Relaxed crystal structures

BePdF4 (I-4), relaxed in r2SCAN:
{"group": "I-4", "cell": {"a": 6.021, "c": 4.031}, "sites": [["Pd", "2a", 0, 0, 0], ["Be", "2c", 0, 0.5, 0.25], ["F", "8g", 0.0968, 0.3144, 0.0238]]}

Li2PdF4 (C2/m), relaxed in r2SCAN:
{"group": "I2/m", "cell": {"a": 6.463, "b": 3.133, "c": 8.672, "beta": 90.5}, "sites": [["Pd", "2a", 0, 0, 0], ["Li", "4i", 0.489, 0, 0.1579], ["F", "4i", 0.6967, 0, 0.009], ["F", "4i", 0.4819, 0.5, 0.2712]]}

MgPdF4 (I-4), relaxed in r2SCAN:
{"group": "I-4", "cell": {"a": 6.956, "c": 3.352}, "sites": [["Pd", "2a", 0, 0, 0], ["Mg", "2c", 0, 0.5, 0.25], ["F", "8g", 0.0687, 0.275, -0.0289]]}
